Relaxed structures: P3221 SiO2(10-10) on Cmc21 Mg2PN3(100)

1 cell of SiO2(10-10) on 1 of Mg2PN3(100), with [1-210] along [001]; the film is strained by +4.7% and −3.8% in the plane and −0.5% along its normal. The learned potential PET-MAD placed the film on the substrate, for up to three pairs of terminations. DFT then relaxed up to 6 Å on each side of the interface, with the rest of the substrate held and the rest of the film rigid, and the same atoms of each slab alone.

The strained slab of P3221 SiO2(10-10) alone (30 O and 15 Si atoms), relaxed in r2SCAN+rVV10:
45
Lattice="4.6866 0 0 0 5.6369 0 0 0 34.56" pbc="T T F"
O 2.807 0.122 6.975
O 1.226 2.455 7.231
Si 2.379 1.337 7.796
Si 0.12 3.244 7.998
O 3.471 2.516 8.247
O 0.268 4.576 8.81
O 1.821 0.999 9.333
Si 1.117 5.35 9.971
O 2.04 4.161 10.568
O 0.159 0.326 11.128
O 3.994 2.808 11.688
Si 2.533 3.452 11.93
Si 0.188 1.548 12.204
O 1.649 2.185 12.441
O 2.53 4.649 13.02
O 4.355 0.89 13.582
Si 3.451 5.317 14.166
O 4.355 4.109 14.757
O 2.531 0.35 15.311
O 1.647 2.808 15.896
Si 0.187 3.447 16.134
Si 2.531 1.548 16.402
O 3.993 2.185 16.639
O 0.186 4.649 17.219
O 2.012 0.89 17.78
Si 1.108 5.317 18.365
O 2.011 4.109 18.956
O 0.188 0.35 19.51
O 3.991 2.808 20.095
Si 2.53 3.447 20.332
Si 0.188 1.548 20.601
O 1.649 2.185 20.838
O 2.53 4.649 21.418
O 4.345 0.895 21.977
Si 3.449 5.318 22.563
O 4.363 4.131 23.166
O 2.541 0.319 23.735
O 1.657 2.789 24.174
Si 0.217 3.426 24.507
Si 2.527 1.57 24.77
O 3.987 2.198 25.009
O 0.366 4.574 25.647
O 1.916 0.973 26.147
Si 1.551 5.109 26.603
O 2.291 4.307 27.645

The interface (16 Mg, 24 N, 30 O, 8 P and 15 Si atoms), relaxed in r2SCAN+rVV10:
93
Lattice="4.6866 0 0 0 5.6369 0 0 0 51.84" pbc="T T F"
Mg 2.381 1.897 6.609
Mg 0.037 3.744 6.61
N 4.471 1.73 6.713
N 2.129 3.909 6.714
N 1.771 0.615 8.104
P 0.104 0.933 8.08
P 2.447 4.706 8.081
N 4.113 5.025 8.104
N 4.456 1.713 9.469
N 2.111 3.925 9.469
Mg 2.335 1.876 9.697
Mg 4.677 3.761 9.695
Mg 4.679 0.936 11.371
Mg 2.336 4.701 11.371
N 2.107 1.11 11.593
N 4.45 4.527 11.593
P 2.444 1.905 12.956
N 4.107 2.199 12.956
N 1.763 3.438 12.956
P 0.101 3.732 12.956
N 2.107 1.11 14.319
N 4.45 4.527 14.319
Mg 4.679 0.936 14.542
Mg 2.336 4.701 14.542
Mg 2.336 1.882 16.221
Mg 4.679 3.755 16.221
N 4.45 1.709 16.443
N 2.107 3.928 16.443
N 1.763 0.62 17.806
P 0.101 0.913 17.806
P 2.444 4.724 17.806
N 4.107 5.017 17.806
N 4.45 1.709 19.169
N 2.107 3.928 19.169
Mg 2.331 1.885 19.388
Mg 4.679 3.756 19.385
Mg 4.673 0.939 21.063
Mg 2.333 4.704 21.095
N 2.089 1.124 21.318
N 4.473 4.529 21.267
P 2.466 1.968 22.625
N 4.109 2.221 22.636
N 1.766 3.468 22.714
P 0.083 3.79 22.685
N 2.118 1.127 24.021
N 4.411 4.587 24.005
Mg 0.059 0.919 24.164
Mg 2.313 4.567 24.47
Si 2.597 1.595 25.61
O 4.147 1.796 25.78
O 1.764 2.945 26.073
O 2.239 0.153 26.377
O 4.373 4.384 27.162
Si 0.884 3.333 27.425
Si 3.038 5.137 27.673
O 2.016 4.091 28.314
O 0.541 2.13 28.407
O 3.273 0.607 28.793
Si 4.462 1.346 29.568
O 0.806 0.295 30.21
O 3.787 2.24 30.731
O 2.903 4.698 31.317
Si 1.443 5.337 31.554
Si 3.787 3.438 31.822
O 0.562 4.075 32.059
O 1.442 0.902 32.639
O 3.268 2.78 33.201
Si 2.364 1.57 33.785
O 3.268 0.362 34.376
O 1.444 2.24 34.93
O 0.56 4.698 35.515
Si 3.786 5.337 35.752
Si 1.444 3.438 36.021
O 2.905 4.075 36.258
O 3.786 0.902 36.838
O 0.924 2.78 37.399
Si 0.02 1.57 37.984
O 0.924 0.362 38.574
O 3.787 2.24 39.129
O 2.903 4.698 39.714
Si 1.443 5.337 39.951
Si 3.79 3.434 40.217
O 0.561 4.079 40.468
O 1.423 0.918 41.031
O 3.3 2.735 41.59
Si 2.371 1.545 42.181
O 3.099 0.289 42.847
O 1.494 2.332 43.322
O 0.289 4.611 43.843
Si 1.516 3.703 44.089
Si 3.729 5.596 44.358
O 2.724 4.311 44.869
O 4.019 1.161 45.251

The strained slab of P3221 SiO2(10-10) alone (30 O and 15 Si atoms), relaxed in r2SCAN+rVV10:
45
Lattice="4.6866 0 0 0 5.6369 0 0 0 34.56" pbc="T T F"
O 3.706 2.795 7.304
Si 2.868 1.853 8.135
O 3.194 0.314 8.479
O 1.597 2.298 9.026
O 0.575 4.724 9.638
Si 3.792 5.333 9.851
Si 1.471 3.481 10.133
O 2.923 4.109 10.443
O 3.799 0.949 10.894
O 0.933 2.789 11.485
Si 0.019 1.592 12.069
O 0.913 0.377 12.662
O 3.789 2.266 13.216
O 2.906 4.725 13.802
Si 1.446 5.364 14.039
Si 3.789 3.465 14.307
O 0.564 4.102 14.545
O 1.445 0.929 15.125
O 3.27 2.807 15.686
Si 2.366 1.597 16.27
O 3.27 0.389 16.861
O 1.446 2.266 17.415
O 0.562 4.725 18
Si 3.789 5.364 18.238
Si 1.446 3.465 18.506
O 2.908 4.102 18.743
O 3.788 0.929 19.323
O 0.927 2.807 19.884
Si 0.023 1.597 20.469
O 0.927 0.389 21.06
O 3.789 2.266 21.614
O 2.906 4.725 22.199
Si 1.446 5.364 22.436
Si 3.792 3.46 22.702
O 0.563 4.106 22.953
O 1.425 0.944 23.516
O 3.303 2.762 24.075
Si 2.373 1.572 24.666
O 3.101 0.315 25.332
O 1.496 2.359 25.807
O 0.291 4.637 26.328
Si 1.518 3.73 26.574
Si 3.731 5.623 26.843
O 2.726 4.337 27.354
O 4.021 1.187 27.736
